Relaxed structures: P6/mmm TaB2(10-11) on Fm-3m Li2O(111)

5 cells of TaB2(10-11) on 7 of Li2O(111), with [4-51-3] along [2-31]; the film is strained by +0.4% and −4.0% in the plane and +1.1% along its normal. The learned potential PET-MAD placed the film on the substrate, for up to three pairs of terminations. DFT then relaxed up to 6 Å on each side of the interface, with the rest of the substrate held and the rest of the film rigid, and the same atoms of each slab alone.

The interface (60 B, 98 Li, 49 O and 30 Ta atoms), relaxed in r2SCAN+rVV10:
237
Lattice="-1.6139 8.3859 0 -6.4555 -5.5906 0 0 0 44.8" pbc="T T F"
Li -6.454 -3.729 7.19
Li -4.84 -0.934 7.19
Li -1.612 -0.934 7.19
Li -6.454 1.861 7.19
Li -3.226 1.861 7.19
Li -4.84 4.656 7.19
Li -1.612 4.656 7.19
O -4.839 -2.797 7.817
O -6.453 -0.001 7.817
O -3.225 -0.001 7.817
O -8.067 2.794 7.817
O -4.839 2.794 7.817
O -1.611 2.794 7.817
O -3.225 5.589 7.817
Li -6.451 -1.863 8.476
Li -3.223 -1.863 8.476
Li -4.837 0.932 8.476
Li -1.61 0.932 8.476
Li -6.451 3.727 8.476
Li -3.223 3.727 8.476
Li -1.61 6.522 8.476
Li -4.841 -2.798 9.787
Li -6.455 -0.002 9.787
Li -3.227 -0.002 9.787
Li -4.841 2.793 9.787
Li -1.613 2.793 9.787
Li -3.227 5.588 9.787
Li -1.613 8.383 9.787
O -6.451 -1.864 10.444
O -3.223 -1.864 10.444
O -4.837 0.931 10.444
O -1.609 0.931 10.444
O -6.451 3.726 10.444
O -3.223 3.726 10.444
O -1.609 6.522 10.444
Li -6.454 -3.729 11.091
Li -4.84 -0.934 11.091
Li -1.613 -0.934 11.091
Li -6.454 1.862 11.091
Li -3.227 1.862 11.091
Li -4.84 4.657 11.091
Li -1.613 4.657 11.091
Li -6.455 -1.863 12.396
Li -3.228 -1.863 12.396
Li -4.842 0.932 12.396
Li -1.614 0.932 12.396
Li -6.455 3.727 12.396
Li -3.228 3.727 12.396
Li -1.614 6.522 12.396
O -6.455 -3.727 13.055
O -4.842 -0.932 13.055
O -1.614 -0.932 13.055
O -6.455 1.863 13.055
O -3.228 1.863 13.055
O -4.842 4.659 13.055
O -1.614 4.659 13.055
Li -4.842 -2.795 13.714
Li -6.455 0 13.714
Li -3.228 0 13.714
Li 0 0 13.714
Li -4.842 2.795 13.714
Li -1.614 2.795 13.714
Li -3.228 5.591 13.714
Li -6.455 -3.727 15.032
Li -4.842 -0.932 15.032
Li -1.614 -0.932 15.032
Li -6.455 1.863 15.032
Li -3.228 1.863 15.032
Li -4.842 4.659 15.032
Li -1.614 4.659 15.032
O -4.842 -2.795 15.691
O -6.455 0 15.691
O -3.228 0 15.691
O 0 0 15.691
O -4.842 2.795 15.691
O -1.614 2.795 15.691
O -3.228 5.591 15.691
Li -6.455 -1.863 16.349
Li -3.228 -1.863 16.349
Li -4.842 0.932 16.349
Li -1.614 0.932 16.349
Li -6.455 3.727 16.349
Li -3.228 3.727 16.349
Li -1.614 6.522 16.349
Li -4.842 -2.795 17.667
Li -6.455 0 17.667
Li -3.228 0 17.667
Li 0 0 17.667
Li -4.842 2.795 17.667
Li -1.614 2.795 17.667
Li -3.228 5.591 17.667
O -6.455 -1.863 18.326
O -3.228 -1.863 18.326
O -4.842 0.932 18.326
O -1.614 0.932 18.326
O -6.455 3.727 18.326
O -3.228 3.727 18.326
O -1.614 6.522 18.326
Li -6.455 -3.727 18.985
Li -4.842 -0.932 18.985
Li -1.614 -0.932 18.985
Li -6.455 1.863 18.985
Li -3.228 1.863 18.985
Li -4.842 4.659 18.985
Li -1.614 4.659 18.985
Li -6.499 -1.852 20.281
Li -3.226 -1.851 20.324
Li -4.844 0.924 20.309
Li -1.657 0.955 20.282
Li -6.429 3.717 20.265
Li -3.173 3.692 20.343
Li -1.598 6.512 20.306
O -6.43 -3.749 20.882
O -3.233 1.841 20.944
O -1.605 4.658 20.933
O -4.852 -0.973 20.99
O -1.601 -0.901 21.002
O -6.486 1.893 20.971
O -4.863 4.685 20.975
Li -6.468 -5.517 21.461
Li -4.924 -2.835 21.48
Li -6.444 0.013 21.633
Li -4.849 2.779 21.599
Li -3.193 5.614 21.593
Li -3.272 0.009 21.653
Li -1.445 2.679 21.752
Li -3.213 1.895 22.925
Li -4.705 4.609 22.903
Li -1.615 4.65 22.873
Li -1.793 -1.002 23.014
Li -6.434 1.911 23.047
Li -4.873 -0.898 23.102
O -6.482 0.021 23.504
O -4.792 2.832 23.486
O -3.206 5.599 23.531
O -3.3 -0.019 23.603
O -1.623 2.764 23.634
Li -6.497 -3.847 24.119
Li -4.896 1.017 24.312
Li -3.175 3.793 24.308
Li -1.535 6.378 24.404
Li -6.671 -1.641 24.486
O -4.976 -2.83 24.627
O -7.739 2.699 24.592
Li -3.096 -1.965 24.691
Li -2.142 0.933 24.706
Li -5.913 3.591 24.757
B -6.442 -0.867 26.6
B -1.947 -0.917 26.588
B -5.434 1.883 26.603
B -0.979 1.907 26.568
Ta -7.834 2.693 26.621
B -4.465 4.661 26.613
Ta -5.215 -2.854 26.701
B -1.07 3.516 26.847
Ta -4.248 -0.082 27.032
B -6.553 0.726 27.015
B -2.024 0.693 26.995
Ta -2.324 5.475 27.042
B -2.99 -2.114 27.07
Ta -3.257 2.694 27.063
B -5.581 3.491 27.065
B -4.056 -1.763 28.627
B -7.591 1.09 28.622
B -6.653 3.859 28.558
B -3.069 1.049 28.69
B -2.099 3.857 28.704
Ta -6.349 -0.944 28.969
Ta -1.826 -0.936 28.97
Ta -0.848 1.85 28.972
Ta -5.381 1.861 29.014
Ta -4.415 4.64 29.019
B -5.099 -2.95 29.271
B -4.117 -0.16 29.337
B -7.672 2.661 29.269
B -2.169 5.456 29.34
B -3.143 2.645 29.36
B -6.141 -2.578 30.725
B -5.183 0.213 30.731
B -0.65 0.224 30.725
B -4.216 3.017 30.747
B -3.239 5.821 30.732
Ta -3.9 -1.789 31.094
Ta -7.451 1.01 31.099
Ta -2.94 1.01 31.099
Ta -6.486 3.805 31.091
Ta -1.97 3.802 31.107
B -6.179 -0.998 31.451
B -1.661 -0.998 31.451
B -5.211 1.798 31.451
B -0.692 1.798 31.451
B -4.243 4.593 31.451
B -7.24 -0.63 32.848
B -2.721 -0.63 32.848
B -6.272 2.165 32.848
B -1.753 2.165 32.848
B -5.303 4.96 32.848
Ta -5.962 -2.639 33.199
Ta -4.994 0.157 33.199
Ta -0.475 0.157 33.199
Ta -4.025 2.952 33.199
Ta -3.057 5.747 33.199
B -3.722 -1.849 33.549
B -7.272 0.946 33.549
B -2.754 0.946 33.549
B -6.304 3.742 33.549
B -1.785 3.742 33.549
B -5.765 -4.272 34.937
B -4.796 -1.477 34.937
B -3.828 1.318 34.937
B -2.86 4.113 34.937
B -1.892 6.909 34.937
Ta -7.07 -0.689 35.287
Ta -2.551 -0.689 35.287
Ta -6.102 2.106 35.287
Ta -1.583 2.106 35.287
Ta -5.133 4.901 35.287
B -5.831 -2.683 35.626
B -4.863 0.112 35.626
B -0.344 0.112 35.626
B -3.895 2.907 35.626
B -2.926 5.703 35.626
Ta -5.602 -4.327 37.278
B -6.868 -2.323 37.294
Ta -4.634 -1.532 37.278
B -5.899 0.473 37.294
B -1.381 0.473 37.294
Ta -3.665 1.263 37.278
B -4.931 3.268 37.294
Ta -2.697 4.058 37.278
B -3.963 6.063 37.294
Ta -1.729 6.854 37.278
B -6.993 -0.715 37.703
B -2.474 -0.715 37.703
B -6.024 2.08 37.703
B -1.506 2.08 37.703
B -5.056 4.875 37.703

The strained slab of P6/mmm TaB2(10-11) alone (60 B and 30 Ta atoms), relaxed in r2SCAN+rVV10:
90
Lattice="-1.6139 8.3859 0 -6.4555 -5.5906 0 0 0 25.6" pbc="T T F"
B -6.374 -0.942 7.218
B -1.853 -0.938 7.218
B -5.403 1.852 7.21
B -0.887 1.856 7.219
B -4.433 4.652 7.21
B -5.523 3.462 7.429
B -2.938 -2.128 7.511
B -6.49 0.664 7.512
B -1.97 0.667 7.524
B -1.003 3.46 7.527
Ta -3.234 2.669 7.65
Ta -5.163 -2.928 7.651
Ta -4.199 -0.13 7.652
Ta -7.743 2.669 7.651
Ta -2.261 5.465 7.652
B -4.013 -1.758 9.325
B -7.563 1.038 9.325
B -3.043 1.037 9.323
B -6.596 3.833 9.33
B -2.075 3.832 9.323
Ta -5.352 1.837 9.649
Ta -4.384 4.632 9.649
Ta -6.319 -0.958 9.651
Ta -1.801 -0.96 9.651
Ta -0.832 1.836 9.652
B -5.06 -2.961 9.989
B -4.09 -0.165 9.989
B -7.642 2.63 9.989
B -3.124 2.63 9.987
B -2.154 5.425 9.989
B -6.142 -2.585 11.39
B -5.174 0.211 11.388
B -0.655 0.209 11.39
B -4.206 3.005 11.388
B -3.238 5.8 11.388
Ta -3.903 -1.796 11.758
Ta -7.453 0.999 11.758
Ta -2.935 1 11.758
Ta -6.486 3.795 11.759
Ta -1.966 3.794 11.758
B -6.179 -1.007 12.107
B -1.66 -1.007 12.107
B -5.21 1.788 12.107
B -0.692 1.788 12.107
B -4.242 4.583 12.107
B -7.239 -0.64 13.504
B -2.72 -0.64 13.504
B -6.271 2.155 13.504
B -1.752 2.155 13.504
B -5.302 4.951 13.504
Ta -5.961 -2.648 13.855
Ta -4.993 0.147 13.855
Ta -0.474 0.147 13.855
Ta -4.025 2.942 13.855
Ta -3.056 5.737 13.855
B -3.721 -1.859 14.205
B -7.272 0.937 14.205
B -2.753 0.937 14.205
B -6.303 3.732 14.205
B -1.784 3.732 14.205
B -5.764 -4.282 15.593
B -4.796 -1.487 15.593
B -3.827 1.308 15.593
B -2.859 4.104 15.593
B -1.891 6.899 15.593
Ta -7.069 -0.699 15.943
Ta -2.55 -0.699 15.943
Ta -6.101 2.096 15.943
Ta -1.582 2.096 15.943
Ta -5.132 4.892 15.943
B -5.831 -2.693 16.282
B -4.862 0.102 16.282
B -0.343 0.102 16.282
B -3.894 2.898 16.282
B -2.926 5.693 16.282
Ta -5.601 -4.337 17.934
B -6.867 -2.332 17.95
Ta -4.633 -1.542 17.934
B -5.899 0.463 17.95
B -1.38 0.463 17.95
Ta -3.665 1.253 17.934
B -4.93 3.258 17.95
Ta -2.696 4.049 17.934
B -3.962 6.054 17.95
Ta -1.728 6.844 17.934
B -6.992 -0.725 18.358
B -2.473 -0.725 18.358
B -6.024 2.07 18.358
B -1.505 2.07 18.358
B -5.055 4.866 18.358
